Relaxed structures from a DFT study of interstitial H near the interface of Al2O3 on 4H-SiC(0001)

They can include metastable forms and reference structures, such as a clean host or a free molecule. Learned potentials proposed many of the starting structures, and made any amorphous part.

A periodic cell (Al50C75H5O81Si75, charge -1), relaxed in HSE06:
286
Lattice="11.0974 0 0 -0.4268 11.0892 0 0.2194 0.2714 24.2736" pbc="T T T"
C 8.167 0.788 0.126
C 10.316 3.073 0.222
C 7.305 3.738 0.215
C 4.273 4.43 0.179
C 6.477 6.648 0.227
C 0.427 8.199 0.208
C 5.577 9.619 0.183
C 0.047 0.082 0.287
C 5.165 1.509 0.318
C 3.421 7.508 0.274
C 8.67 8.904 0.253
C 2.578 10.471 0.27
C 2.206 2.329 0.371
C 1.282 5.228 0.367
C 9.452 5.971 0.425
Si 6.475 0.257 0.814
Si 8.597 2.513 0.8
Si 5.599 3.261 0.85
Si 4.73 6.184 0.775
Si 6.886 8.393 0.798
Si 0.45 1.831 0.886
Si 7.724 5.441 0.909
Si 1.695 7.007 0.872
Si 3.911 9.202 0.905
Si 0.865 9.892 0.888
Si 8.992 10.672 0.862
Si 3.481 1.063 0.988
Si 2.627 4.047 1.006
Si 9.904 7.692 0.993
Si 10.697 4.733 1.056
C 6.462 0.291 2.727
C 8.593 2.516 2.726
C 5.597 3.262 2.747
C 4.73 6.219 2.705
C 6.9 8.433 2.712
C 3.466 1.051 2.827
C 0.483 1.797 2.775
C 2.611 4.019 2.846
C 7.728 5.465 2.788
C 1.743 6.963 2.772
C 9.873 7.701 2.842
C 3.883 9.201 2.772
C 0.907 9.92 2.774
C 9.015 10.662 2.755
C 10.71 4.735 2.88
Si 1.749 0.553 3.422
Si 9.862 1.298 3.398
Si 6.885 2.024 3.374
Si 3.909 2.782 3.437
Si 8.992 4.229 3.44
Si 6.013 4.988 3.391
Si 3.04 5.754 3.421
Si 8.152 7.198 3.412
Si 5.178 7.946 3.36
Si 2.182 8.688 3.412
Si 10.293 9.435 3.422
Si 7.309 10.157 3.382
Si 4.337 10.903 3.421
Si 0.901 3.506 3.462
Si 0.052 6.472 3.462
C 1.755 0.554 5.305
C 9.865 1.299 5.293
C 6.877 2.029 5.278
C 3.904 2.77 5.308
C 0.904 3.505 5.325
C 9.009 4.243 5.321
C 6.022 4.989 5.277
C 3.041 5.74 5.306
C 0.049 6.468 5.326
C 8.152 7.208 5.299
C 5.174 7.951 5.258
C 2.186 8.69 5.294
C 10.295 9.437 5.304
C 7.306 10.161 5.278
C 4.323 10.898 5.302
Si 6.454 0.304 5.92
Si 3.469 1.044 5.93
Si 0.476 1.783 5.939
Si 8.575 2.522 5.933
Si 5.605 3.274 5.939
Si 2.616 3.998 5.93
Si 7.727 5.482 5.929
Si 4.761 6.231 5.915
Si 1.754 6.971 5.937
Si 9.863 7.706 5.931
Si 6.872 8.44 5.92
Si 3.894 9.168 5.942
Si 0.909 9.916 5.934
Si 9.008 10.663 5.921
Si 10.726 4.742 5.965
C 6.444 0.3 7.802
C 3.469 1.033 7.81
C 0.475 1.776 7.819
C 8.574 2.526 7.818
C 5.594 3.293 7.82
C 2.608 3.949 7.778
C 10.753 4.749 7.839
C 7.752 5.49 7.807
C 4.807 6.243 7.768
C 1.721 6.995 7.785
C 9.857 7.715 7.805
C 6.874 8.449 7.806
C 3.883 9.146 7.831
C 0.907 9.918 7.815
C 9.006 10.665 7.803
Si 8.139 0.797 8.435
Si 5.176 1.56 8.42
Si 2.194 2.267 8.433
Si 10.294 3.024 8.432
Si 9.461 5.982 8.441
Si 6.474 6.716 8.441
Si 0.468 8.19 8.439
Si 8.574 8.939 8.434
Si 2.622 10.398 8.449
Si 10.722 11.14 8.43
Si 7.301 3.785 8.451
Si 4.254 4.575 8.467
Si 1.442 5.259 8.487
Si 3.442 7.345 8.484
Si 5.581 9.659 8.457
H 3.047 5.726 9.066
C 8.121 0.788 10.334
C 5.181 1.555 10.296
C 10.274 2.99 10.314
C 9.458 6.008 10.317
C 6.469 6.712 10.332
C 0.483 8.171 10.342
C 8.573 8.944 10.312
C 10.728 11.122 10.313
C 2.2 2.285 10.351
C 7.332 3.804 10.373
C 4.347 4.481 10.367
C 1.313 5.205 10.4
C 3.462 7.468 10.389
C 5.588 9.665 10.37
C 2.611 10.433 10.359
Si 3.49 1.076 10.948
Si 0.478 1.768 10.89
Si 8.563 2.509 10.889
Si 5.634 3.268 10.919
Si 2.63 4.011 10.949
Si 10.683 4.729 10.947
Si 9.859 7.729 10.949
Si 0.909 9.888 10.945
Si 9 10.661 10.896
Si 6.406 0.303 10.974
Si 7.786 5.553 11.027
Si 4.767 6.226 10.954
Si 1.755 6.925 10.973
Si 6.874 8.427 10.989
Si 3.88 9.181 10.965
H 0.498 1.716 12.367
H 4.763 6.203 12.449
O 10.55 4.653 12.53
O 9.079 10.734 12.534
O 6.188 0.376 12.614
O 3.637 1.175 12.633
O 8.449 2.436 12.56
O 5.636 3.188 12.599
O 2.786 4.016 12.64
O 1.828 6.885 12.646
O 9.746 7.905 12.608
O 6.914 8.299 12.591
O 3.755 9.29 12.623
O 0.887 9.694 12.597
O 7.987 5.724 12.661
Al 4.046 2.922 13.537
Al 8.112 7.427 13.538
Al 4.246 10.863 13.473
Al 9.563 1.038 13.739
Al 6.911 2.339 13.728
Al 9.356 4.072 13.661
Al 2.022 8.5 13.66
Al 10.159 9.438 13.67
Al 2.557 5.424 13.922
O 10.328 2.602 14.146
O 10.458 11.109 14.42
O 7.961 1.021 14.603
O 5.128 1.943 14.633
O 7.739 3.758 14.586
O 8.701 8.902 14.612
O 2.715 10.143 14.61
O 3.941 4.396 14.73
O 2.884 7.084 14.729
O 0.482 8.793 14.772
O 2.003 1.639 14.914
Al 1.071 11.016 14.871
O 1.274 4.536 14.961
Al 0.705 2.785 15.061
O 9.772 5.193 15.06
O 5.14 10.483 15.149
O 7.643 6.816 15.238
Al 7.969 5.132 15.709
Al 6.681 11.186 15.781
Al 0.147 5.475 15.972
Al 3.81 9.619 16.063
Al 4.732 1.365 16.238
Al 8.153 8.38 16.211
Al 4.435 4.384 16.415
Al 2.834 7.16 16.48
O 10.953 2.393 16.649
O 0.965 6.889 16.607
Al 0.37 8.618 16.592
O 0.571 10.657 16.631
O 6.216 4.372 16.765
O 4.522 8.01 16.829
O 6.392 1.383 16.895
O 2.303 8.877 16.856
O 7.364 10.015 16.895
O 3.464 11.117 17.039
O 4.041 2.764 17.133
O 9.704 8.458 17.153
O 8.876 5.063 17.32
O 3.245 5.532 17.267
Al 0.228 0.936 17.554
O 0.341 4.708 17.638
Al 6.841 2.948 17.691
O 7.286 7.45 17.712
Al 10.031 3.571 17.754
Al 1.912 10.433 17.861
O 8.521 2.628 18.089
Al 5.624 7.783 18.202
O 1.832 1.089 18.382
Al 1.875 5.163 18.414
Al 8.63 6.474 18.357
O 9.649 11.235 18.541
Al 3.268 2.1 18.572
O 0.577 9.057 18.634
Al 7.127 10.312 18.68
O 5.546 9.482 18.891
Al 9.897 9.058 18.976
O 2.367 3.546 19.2
O 10.615 2.634 19.25
Al 9.143 1.464 19.4
O 6.157 3.46 19.363
O 9.811 7.232 19.418
O 2.693 9.991 19.355
O 7.367 0.809 19.549
O 4.593 1.185 19.485
O 5.356 6.461 19.517
O 8.193 9.304 19.613
O 1.693 6.427 19.684
Al 4.305 10.465 19.674
O 8.124 5.512 19.766
Al 1.779 8.415 19.843
Al 6.469 5.116 19.948
Al 1.002 2.837 20.119
Al 5.91 2.051 20.458
O 3.376 8.121 20.612
Al 9.424 6.289 20.924
O 10.206 9.697 20.962
O 1.509 1.369 21.051
Al 4.426 6.888 21.067
O 9.608 1.154 21.203
O 0.679 4.178 21.2
Al 1.503 5.808 21.43
Al 8.516 9.188 21.414
O 4.509 10.317 21.439
Al 11.145 0.262 21.498
O 1.367 9.079 21.527
O 4.415 2.554 21.611
O 3.422 5.467 21.607
O 11.018 6.842 21.73
O 8.277 7.399 21.71
O 7.201 2.339 21.79
O 6.445 5.146 21.783
O 5.728 7.873 21.857
O 9.244 4.695 22.014
Al 3.025 9.326 22.047
O 7.263 10.357 21.969
Al 2.978 1.443 22.135
Al 8.253 0.94 22.387
Al 7.655 3.957 22.525
Al -0.012 8.523 22.536
Al 5.748 9.591 22.496
Al 3.938 4.063 22.628
Al 6.885 6.784 22.576
Al 10.837 4.221 22.744
O 2.753 10.961 23.04
O 0.376 0.337 23.147
O 3.532 8.051 23.135
O 9.354 9.139 23.128
O 2.605 2.815 23.189
O 1.226 5.267 23.226
H 5.36 1.772 23.498
H 9.721 6.292 23.611

A periodic cell (Al100C150H9O162Si150, charge +1), relaxed in HSE06:
571
Lattice="10.6706 11.0892 0 -11.5242 11.0892 0 0.2194 0.2714 24.2736" pbc="T T T"
C -3.357 11.877 0.128
C 7.742 11.878 0.123
C -0.78 3.074 0.226
C -3.792 3.738 0.217
C -4.622 6.647 0.231
C 0.427 8.2 0.21
C -5.521 9.618 0.188
C 5.578 9.619 0.184
C -1.208 14.163 0.226
C -4.22 14.826 0.216
C -7.251 15.517 0.18
C 3.846 15.519 0.183
C -5.048 17.735 0.226
C 0.001 19.289 0.208
C 0.048 0.082 0.289
C -7.677 7.509 0.281
C 3.421 7.509 0.282
C -2.429 8.903 0.258
C -8.518 10.471 0.275
C 2.579 10.473 0.273
C -0.381 11.172 0.291
C -6.359 12.597 0.323
C 4.739 12.6 0.32
C -2.853 19.993 0.252
C 2.207 2.327 0.372
C 1.282 5.226 0.368
C -1.646 5.97 0.433
C 1.778 13.419 0.371
C 0.854 16.317 0.368
C -2.073 17.059 0.431
Si -2.498 2.514 0.792
Si -6.367 6.184 0.772
Si 4.731 6.179 0.763
Si -4.213 8.392 0.796
Si 6.889 8.391 0.785
Si -5.048 11.344 0.809
Si 6.052 11.348 0.799
Si -2.927 13.6 0.794
Si -5.924 14.349 0.847
Si 5.172 14.353 0.847
Si 0.452 1.831 0.883
Si -3.375 5.441 0.907
Si 1.693 7.006 0.864
Si -7.186 9.202 0.907
Si 3.913 9.204 0.899
Si -10.231 9.89 0.884
Si 0.864 9.891 0.881
Si -2.107 10.672 0.859
Si 8.993 10.672 0.854
Si 0.023 12.922 0.883
Si -3.801 16.527 0.903
Si 1.268 18.096 0.868
Si 2.627 4.045 1.001
Si -1.193 7.692 0.991
Si -8.043 12.152 0.987
Si 3.053 12.157 0.981
Si 2.2 15.137 1.002
Si -1.617 18.78 0.987
Si -0.399 4.732 1.056
Si -0.826 15.821 1.056
C -2.502 2.516 2.725
C -6.368 6.219 2.71
C 4.73 6.213 2.703
C -4.197 8.431 2.717
C 6.906 8.431 2.708
C -5.061 11.378 2.729
C 6.041 11.382 2.721
C -2.93 13.603 2.728
C 0.486 1.797 2.779
C 2.612 4.018 2.849
C -3.371 5.465 2.793
C 1.744 6.958 2.775
C -1.221 7.7 2.848
C -7.214 9.198 2.781
C 3.888 9.2 2.783
C -10.189 9.918 2.777
C 0.908 9.92 2.777
C -2.08 10.66 2.759
C 9.018 10.661 2.754
C -8.058 12.14 2.831
C 3.038 12.145 2.827
C 0.058 12.886 2.78
C -5.927 14.35 2.754
C 5.17 14.353 2.754
C -3.798 16.551 2.791
C 1.317 18.05 2.776
C -1.647 18.788 2.843
C -0.384 4.735 2.888
C 2.184 15.108 2.85
C -0.812 15.823 2.887
Si 5.193 7.93 3.327
Si -1.232 1.297 3.391
Si -2.106 4.229 3.432
Si -5.085 4.992 3.389
Si 3.042 5.749 3.411
Si -2.944 7.198 3.408
Si -5.918 7.942 3.359
Si -8.916 8.684 3.411
Si 2.174 8.682 3.389
Si -0.805 9.434 3.417
Si -3.787 10.154 3.378
Si 7.315 10.156 3.368
Si -6.759 10.903 3.415
Si 4.344 10.919 3.386
Si -9.774 11.639 3.418
Si 1.322 11.643 3.414
Si -1.661 12.385 3.394
Si -4.637 13.108 3.366
Si 6.463 13.116 3.36
Si -7.617 13.869 3.435
Si 3.48 13.877 3.434
Si -2.533 15.315 3.432
Si -5.51 16.074 3.386
Si 2.614 16.844 3.416
Si -3.364 18.283 3.401
Si -1.228 20.523 3.415
Si 0.905 3.503 3.461
Si 0.054 6.471 3.461
Si 0.478 14.594 3.461
Si -0.37 17.56 3.46
C -1.231 1.297 5.292
C 0.909 3.504 5.336
C -2.093 4.242 5.318
C -5.081 4.993 5.288
C 3.043 5.734 5.307
C 0.059 6.469 5.339
C -2.94 7.206 5.301
C -5.923 7.944 5.27
C 5.197 7.926 5.25
C -8.912 8.681 5.304
C 2.197 8.684 5.298
C -0.796 9.434 5.308
C -3.789 10.156 5.279
C 7.308 10.157 5.271
C -6.773 10.901 5.301
C 4.334 10.923 5.286
C -9.769 11.639 5.306
C 1.33 11.643 5.306
C -1.657 12.385 5.295
C -4.645 13.113 5.275
C 6.455 13.119 5.27
C -7.625 13.86 5.318
C 3.472 13.862 5.32
C 0.482 14.594 5.337
C -2.521 15.327 5.318
C -5.507 16.079 5.288
C 2.614 16.827 5.309
C -0.372 17.555 5.336
C -3.365 18.29 5.294
C -1.228 20.522 5.303
Si 3.951 9.185 5.732
Si 0.477 1.777 5.936
Si 2.617 4.001 5.938
Si -0.381 4.736 5.945
Si -3.372 5.483 5.923
Si -6.35 6.228 5.924
Si 4.746 6.212 5.923
Si 1.764 6.946 5.943
Si -1.234 7.706 5.93
Si -4.223 8.437 5.918
Si 6.895 8.435 5.903
Si -7.202 9.174 5.921
Si 0.902 9.926 5.928
Si -2.09 10.661 5.919
Si 9.014 10.661 5.912
Si -5.067 11.388 5.913
Si 6.046 11.401 5.901
Si -8.058 12.13 5.925
Si 3.031 12.141 5.926
Si 0.046 12.872 5.938
Si -2.949 13.606 5.927
Si 8.153 13.609 5.924
Si -5.914 14.35 5.919
Si 5.184 14.359 5.918
Si 2.189 15.101 5.939
Si -0.808 15.827 5.944
Si -3.797 16.567 5.921
Si 1.335 18.05 5.945
Si -1.657 18.794 5.924
Si 0.48 21.002 5.93
H 2.961 8.949 7.188
C 0.477 1.775 7.819
C 2.615 4.001 7.824
C -0.383 4.734 7.826
C -3.363 5.489 7.804
C 4.749 6.216 7.815
C 1.764 6.949 7.835
C -1.23 7.709 7.806
C -4.226 8.437 7.805
C 6.855 8.433 7.788
C -7.209 9.176 7.816
C 0.916 9.909 7.823
C -2.092 10.66 7.804
C 9 10.66 7.797
C -5.078 11.384 7.798
C 6.005 11.384 7.785
C -8.061 12.133 7.807
C 3.036 12.142 7.813
C 0.053 12.867 7.822
C -2.953 13.607 7.815
C 8.139 13.606 7.812
C -5.911 14.355 7.806
C 5.185 14.361 7.805
C 2.188 15.097 7.824
C -0.808 15.826 7.826
C -3.79 16.576 7.802
C 4.32 17.316 7.813
C 1.329 18.041 7.828
C -1.667 18.797 7.8
C 0.479 20.994 7.813
C 3.828 9.156 7.853
Si -0.819 2.999 8.436
Si -1.661 5.988 8.445
Si -2.524 8.933 8.44
Si 8.574 8.935 8.432
Si 5.615 9.671 8.431
Si -0.385 11.138 8.439
Si -3.387 11.88 8.441
Si 7.712 11.879 8.436
Si -6.349 12.625 8.424
Si 4.747 12.642 8.427
Si -9.334 13.361 8.448
Si -1.245 14.094 8.437
Si -7.196 15.57 8.444
Si 3.9 15.591 8.441
Si -2.087 17.077 8.443
Si 0.043 19.269 8.45
Si -0.804 22.221 8.432
Si 1.323 5.214 8.464
Si -4.64 6.712 8.454
Si 3.463 7.376 8.517
Si 0.469 8.177 8.464
Si -5.503 9.663 8.458
Si -8.489 10.413 8.451
Si 2.569 10.48 8.522
Si 1.759 13.381 8.453
Si -4.211 14.865 8.457
Si 6.886 14.871 8.456
Si 0.9 16.318 8.463
Si -5.064 17.791 8.452
Si 3.035 18.542 8.455
C -0.835 2.984 10.314
C -1.644 6.005 10.314
C -4.635 6.707 10.336
C -2.529 8.941 10.315
C 8.561 8.941 10.305
C 5.561 9.648 10.32
C -0.374 11.118 10.319
C -3.41 11.874 10.335
C 7.679 11.87 10.328
C -6.35 12.641 10.293
C 4.744 12.646 10.294
C -1.257 14.077 10.314
C -7.197 15.575 10.336
C 3.9 15.581 10.334
C -2.072 17.095 10.311
C -5.066 17.793 10.329
C 3.024 18.536 10.35
C 0.049 19.255 10.341
C -0.804 22.206 10.312
C 1.322 5.203 10.367
C 3.45 7.43 10.382
C 0.48 8.164 10.352
C -5.516 9.656 10.361
C -8.493 10.427 10.354
C 2.598 10.437 10.391
C -9.331 13.37 10.356
C 1.769 13.376 10.361
C -4.203 14.891 10.371
C 6.894 14.892 10.368
C 0.896 16.298 10.368
Si 0.468 1.761 10.898
Si -0.419 4.723 10.939
Si -2.107 10.659 10.908
Si 8.991 10.658 10.901
Si 0.042 12.856 10.902
Si -2.972 13.594 10.9
Si 8.119 13.592 10.899
Si -5.901 14.352 10.921
Si 5.197 14.363 10.92
Si -0.844 15.818 10.941
Si 4.333 17.315 10.941
Si 0.475 20.972 10.949
Si 2.623 4 10.95
Si -3.316 5.549 11.034
Si 4.771 6.207 10.96
Si 1.736 6.912 10.985
Si -1.25 7.725 10.963
Si -4.229 8.424 10.994
Si 6.866 8.421 10.979
Si -7.225 9.169 10.955
Si 3.869 9.163 10.963
Si 0.89 9.882 10.97
Si -5.126 11.383 10.978
Si 5.963 11.38 10.963
Si -8.037 12.156 10.958
Si 3.061 12.174 10.979
Si 2.198 15.102 10.951
Si -3.742 16.638 11.031
Si 1.321 18.015 10.967
Si -1.674 18.817 10.955
H 0.491 1.715 12.372
H 4.756 6.179 12.448
H 0.072 12.806 12.376
H 4.306 17.288 12.431
O -0.528 4.663 12.52
O -2.024 10.737 12.539
O 9.067 10.742 12.532
O -0.969 15.75 12.52
O 2.783 4.021 12.628
O 1.818 6.87 12.641
O -1.357 7.902 12.613
O -4.191 8.291 12.591
O 6.893 8.306 12.576
O -7.346 9.262 12.605
O 3.759 9.252 12.606
O 0.877 9.673 12.607
O -5.352 11.435 12.605
O 5.73 11.39 12.584
O -7.89 12.252 12.633
O 3.213 12.26 12.649
O -3.086 13.531 12.561
O 8.001 13.528 12.558
O -5.909 14.283 12.591
O 5.195 14.286 12.59
O 2.362 15.115 12.629
O 1.403 17.97 12.628
O -1.791 19.001 12.604
O 0.456 20.774 12.591
O -3.104 5.721 12.659
O -3.551 16.83 12.652
Al -6.855 10.831 13.474
Al 4.242 10.817 13.472
Al -3.43 18.53 13.543
Al -2.994 7.433 13.555
Al -7.495 13.998 13.554
Al 3.612 14.014 13.559
Al -1.727 4.108 13.672
Al 1.987 8.474 13.695
Al -0.939 9.432 13.696
Al 9.129 12.137 13.744
Al -2.153 15.167 13.675
Al 1.578 19.582 13.672
Al -1.37 20.531 13.685
Al -1.96 12.125 13.754
Al -4.616 13.452 13.752
Al 6.487 13.48 13.768
Al 2.548 5.409 13.946
Al 2.126 16.513 13.937
O -0.774 2.617 14.134
O -1.186 13.691 14.136
O -0.621 11.11 14.411
O 10.465 11.121 14.405
O -3.346 3.789 14.587
O -2.408 8.91 14.616
O -8.383 10.139 14.593
O 2.709 10.128 14.593
O -3.567 12.117 14.601
O 7.521 12.125 14.595
O -6.38 13.047 14.635
O 4.733 13.069 14.64
O -3.778 14.864 14.579
O -2.841 20.004 14.606
O 3.932 4.39 14.73
O 2.866 7.076 14.73
O 3.51 15.491 14.73
O 2.443 18.175 14.723
O 0.463 8.762 14.784
O 0.043 19.876 14.771
Al -10.019 11.037 14.874
Al 1.085 11.043 14.886
O -9.511 12.751 14.883
O 1.597 12.752 14.895
O 1.262 4.54 14.963
O 0.841 15.632 14.957
Al 0.699 2.789 15.063
O -1.323 5.227 15.058
O -5.957 10.479 15.14
O 5.133 10.488 15.138
Al 0.283 13.882 15.068
O -1.75 16.294 15.057
O -3.466 6.824 15.239
O -3.887 17.911 15.23
Al -3.134 5.148 15.73
Al -3.561 16.23 15.717
Al -4.416 11.185 15.781
Al 6.68 11.19 15.777
Al 0.144 5.484 15.989
Al -0.282 16.572 15.982
Al -7.285 9.621 16.064
Al 3.812 9.621 16.068
Al -2.95 8.386 16.223
Al -6.783 12.463 16.242
Al 4.316 12.468 16.239
Al -3.375 19.476 16.214
Al -7.083 15.477 16.418
Al 4.015 15.483 16.419
Al 2.837 7.163 16.489
Al 2.407 18.255 16.482
O -0.147 2.39 16.64
O 0.974 6.888 16.631
Al 0.37 8.615 16.613
O -10.522 10.676 16.623
O 0.577 10.674 16.629
O -0.568 13.48 16.642
O 0.54 17.983 16.613
Al -0.057 19.711 16.599
O -6.577 8.012 16.824
O 4.524 8.013 16.822
O -8.797 8.885 16.842
O 2.303 8.884 16.848
O -5.296 15.463 16.755
O 5.802 15.466 16.76
O -3.734 10.017 16.897
O 7.36 10.018 16.89
O -5.124 12.473 16.893
O 5.972 12.474 16.895
O -7.634 11.124 17.024
O 3.462 11.128 17.022
O -7.476 13.859 17.134
O 3.622 13.863 17.134
O -1.822 19.553 17.147
O -1.396 8.458 17.157
O -2.207 5.073 17.323
O 3.253 5.534 17.265
O -2.639 16.159 17.318
O 2.822 16.626 17.262
Al 0.23 0.946 17.57
O 0.348 4.701 17.642
Al -0.195 12.037 17.575
O -0.079 15.794 17.638
O -3.81 7.45 17.713
Al -4.675 14.038 17.695
Al 6.42 14.039 17.699
O -4.235 18.54 17.707
Al -1.06 3.57 17.759
Al -1.487 14.66 17.756
Al -9.183 10.441 17.856
Al 1.916 10.442 17.86
O -2.995 13.719 18.093
O 8.101 13.721 18.095
Al -5.474 7.785 18.201
Al 5.628 7.786 18.198
Al 1.881 5.165 18.415
Al -2.459 6.485 18.364
O -9.684 12.183 18.384
O 1.416 12.184 18.387
Al 1.454 16.255 18.415
Al -2.888 17.57 18.358
O -1.443 11.224 18.549
O 9.65 11.226 18.542
O 0.578 9.064 18.629
Al -8.248 13.196 18.575
Al 2.85 13.199 18.575
O 0.151 20.155 18.625
Al -3.974 10.313 18.684
Al 7.126 10.315 18.679
O -5.552 9.483 18.891
O 5.546 9.484 18.887
Al -1.203 9.073 18.981
Al -1.629 20.161 18.973
O -0.465 2.614 19.239
O 2.376 3.551 19.204
O -0.891 13.703 19.237
O 1.949 14.641 19.203
O -8.398 9.985 19.343
O 2.702 9.984 19.346
O -1.282 7.244 19.427
Al -2.377 12.549 19.403
Al 8.72 12.549 19.402
O -5.362 14.55 19.361
O 5.734 14.552 19.363
O -1.71 18.332 19.419
O -5.741 6.462 19.515
O 5.359 6.461 19.511
O -6.927 12.274 19.484
O 4.171 12.276 19.483
O -2.908 9.308 19.619
O 8.19 9.307 19.613
O -4.155 11.902 19.552
O 6.942 11.902 19.551
O 1.696 6.43 19.684
Al -6.792 10.465 19.676
Al 4.308 10.467 19.674
O 1.268 17.52 19.683
O -2.968 5.518 19.769
Al 1.779 8.418 19.842
O -3.394 16.606 19.766
Al 1.351 19.51 19.84
Al -4.625 5.12 19.947
Al -5.05 16.206 19.944
Al 1.012 2.835 20.118
Al 0.584 13.925 20.119
Al -5.607 13.139 20.454
Al 5.489 13.141 20.456
O -7.728 8.122 20.622
O 3.37 8.12 20.623
Al -1.671 6.294 20.928
Al -2.097 17.384 20.923
O -0.892 9.697 20.972
O -1.319 20.787 20.966
Al -6.672 6.888 21.059
Al 4.427 6.885 21.053
O -10.008 12.457 21.054
O 1.087 12.458 21.055
O 0.68 4.176 21.198
O -1.911 12.245 21.206
O 9.187 12.244 21.204
O 0.252 15.267 21.198
Al 1.505 5.809 21.427
Al -2.586 9.189 21.416
Al 8.514 9.19 21.41
O -6.592 10.32 21.441
O 4.506 10.32 21.439
Al 1.078 16.899 21.427
O 1.367 9.094 21.526
Al -0.374 11.353 21.502
Al 10.726 11.351 21.5
O 0.939 20.185 21.526
O 3.423 5.47 21.61
O -7.104 13.642 21.613
O 3.992 13.643 21.614
O 2.995 16.559 21.61
O -0.075 6.844 21.736
O -2.818 7.401 21.72
O -0.502 17.933 21.733
O -3.245 18.491 21.715
O -4.653 5.146 21.785
O -4.321 13.428 21.793
O 6.776 13.429 21.793
O -5.079 16.234 21.782
O -5.374 7.872 21.86
O 5.723 7.87 21.858
O -1.852 4.697 22.02
Al -8.073 9.327 22.048
Al 3.025 9.328 22.045
O -3.837 10.357 21.976
O 7.262 10.356 21.974
O -2.28 15.787 22.019
Al -8.539 12.53 22.135
Al 2.556 12.533 22.134
Al -3.271 12.03 22.383
Al 7.828 12.03 22.379
Al -3.441 3.958 22.522
Al -0.014 8.53 22.526
Al -5.354 9.591 22.494
Al 5.745 9.589 22.489
Al -3.868 15.046 22.52
Al -0.439 19.618 22.526
Al -4.215 6.784 22.574
Al -7.582 15.151 22.621
Al 3.515 15.154 22.622
Al -4.64 17.871 22.568
Al -0.259 4.216 22.739
Al -0.687 15.307 22.739
O 2.76 10.964 23.05
O -7.565 8.061 23.147
O 3.534 8.068 23.15
O -1.743 9.144 23.136
O -8.338 10.962 23.05
O -2.167 20.234 23.131
O 2.612 2.813 23.193
O 1.225 5.262 23.23
O -11.14 11.436 23.151
O -0.043 11.434 23.153
O 2.183 13.905 23.192
O 0.796 16.353 23.23
H -6.165 12.864 23.503
H 4.931 12.87 23.5
H -1.374 6.289 23.619
H -1.801 17.377 23.616
